Relaxed surfaces of TeBe4Se3 (R3m)

Miller indices refer to the conventional cell with roughly a = 3.7 Å, c = 36.5 Å. A slab's termination, or an adsorbate's site, needn't be the most stable one. Unless it was free, the lattice is the bulk crystal's, which may come from another functional.

A (11-20) slab (24 Be, 18 Se and 6 Te atoms), relaxed in r2SCAN+rVV10:
48
Lattice="6.4771 0 0 2.159 12.2077 0 0 0 23.6089" pbc="T T F"
Te 0.042 0.021 6.677
Se 2.146 3.17 7.137
Se 6.472 9.007 7.11
Se 4.3 6.093 7.157
Be 6.728 11.124 7.384
Be 6.717 2.243 7.59
Be 2.393 5.229 7.701
Be 4.552 8.166 7.671
Be 3.135 11.365 8.778
Te 3.184 0.029 8.904
Be 3.188 2.469 8.975
Se 5.352 3.158 9.042
Be 5.344 5.404 9
Be 7.492 8.382 8.996
Se 3.158 9.135 9.028
Se 7.487 6.149 9.094
Te 6.429 0.02 10.795
Be 6.438 2.461 10.897
Se 2.125 3.165 10.878
Be 2.113 5.412 10.924
Se 4.265 6.143 10.87
Be 4.25 8.398 10.9
Se 6.408 9.104 10.872
Be 6.392 11.326 10.872
Be 3.199 2.461 12.712
Se 5.363 3.165 12.73
Be 5.352 5.412 12.685
Se 7.503 6.143 12.739
Be 7.489 8.398 12.709
Se 3.169 9.104 12.736
Be 3.154 11.326 12.737
Te 3.19 0.02 12.814
Se 4.249 6.149 14.515
Be 6.426 2.469 14.633
Se 2.113 3.158 14.567
Be 2.105 5.404 14.609
Be 4.254 8.382 14.613
Se 6.396 9.135 14.581
Te 6.422 0.029 14.705
Be 6.374 11.365 14.831
Be 5.631 5.229 15.907
Be 7.79 8.166 15.938
Be 3.479 2.243 16.019
Be 3.49 11.124 16.224
Se 5.385 3.17 16.472
Se 7.538 6.093 16.451
Se 3.234 9.007 16.498
Te 3.28 0.021 16.932

A (11-20) slab (36 Be, 27 Se and 9 Te atoms), relaxed in r2SCAN+rVV10 with the first 24 atoms held:
72
Lattice="6.4771 0 0 2.159 12.2077 0 0 0 29.2182" pbc="T T F"
Be 3.239 2.438 12.739
Se 5.398 3.146 12.739
Be 5.398 5.387 12.739
Se 1.08 6.099 12.739
Be 7.557 8.339 12.739
Se 3.239 9.049 12.739
Be 3.239 11.268 12.739
Te 5.398 12.206 12.739
Be 6.477 2.438 14.609
Se 2.159 3.146 14.609
Be 2.159 5.387 14.609
Se 4.318 6.099 14.609
Be 4.318 8.339 14.609
Se 6.477 9.049 14.609
Be 6.477 11.268 14.609
Te 2.159 12.206 14.609
Be 3.239 2.438 16.479
Se 5.398 3.146 16.479
Be 5.398 5.387 16.479
Se 1.08 6.099 16.479
Be 7.557 8.339 16.479
Se 3.239 9.049 16.479
Be 3.239 11.268 16.479
Te 5.398 12.206 16.479
Te 2.26 12.193 6.663
Se 2.195 3.136 7.148
Se 6.539 8.956 7.12
Se 4.36 6.048 7.183
Be 6.791 11.08 7.359
Be 6.771 2.199 7.602
Be 2.451 5.188 7.723
Be 4.617 8.122 7.684
Be 3.193 11.328 8.767
Te 5.401 12.197 8.866
Be 3.239 2.427 8.983
Be 5.401 5.36 9.029
Be 7.555 8.342 9.014
Se 3.221 9.096 9.036
Se 5.404 3.116 9.056
Se 7.545 6.109 9.112
Be 6.456 11.289 10.824
Te 2.178 12.182 10.786
Be 6.487 2.416 10.91
Se 2.173 3.124 10.893
Be 2.174 5.366 10.934
Se 4.322 6.103 10.903
Be 4.323 8.353 10.904
Se 6.476 9.066 10.89
Be 6.487 2.416 18.309
Se 2.173 3.124 18.325
Be 2.174 5.366 18.284
Se 4.322 6.103 18.315
Be 4.323 8.353 18.314
Se 6.476 9.066 18.329
Be 6.456 11.289 18.394
Te 2.178 12.182 18.432
Se 7.545 6.109 20.106
Be 3.239 2.427 20.236
Se 5.404 3.116 20.163
Be 5.401 5.36 20.189
Be 7.555 8.342 20.205
Se 3.221 9.096 20.182
Te 5.401 12.197 20.352
Be 3.193 11.328 20.451
Be 2.451 5.188 21.495
Be 4.617 8.122 21.534
Be 6.771 2.199 21.616
Be 6.791 11.08 21.859
Se 4.36 6.048 22.035
Se 2.195 3.136 22.07
Se 6.539 8.956 22.098
Te 2.26 12.193 22.556
